Relaxed crystal structures

CaAl2SiN4 (I-42m), relaxed in HSE06:
{"group": "I-42m", "cell": {"a": 4.866, "c": 7.504}, "sites": [["Ca", "2a", 0, 0, 0], ["Al", "4d", 0, 0.5, 0.25], ["Si", "2b", 0, 0, 0.5], ["N", "8i", 0.2029, 0.2029, 0.3606]]}
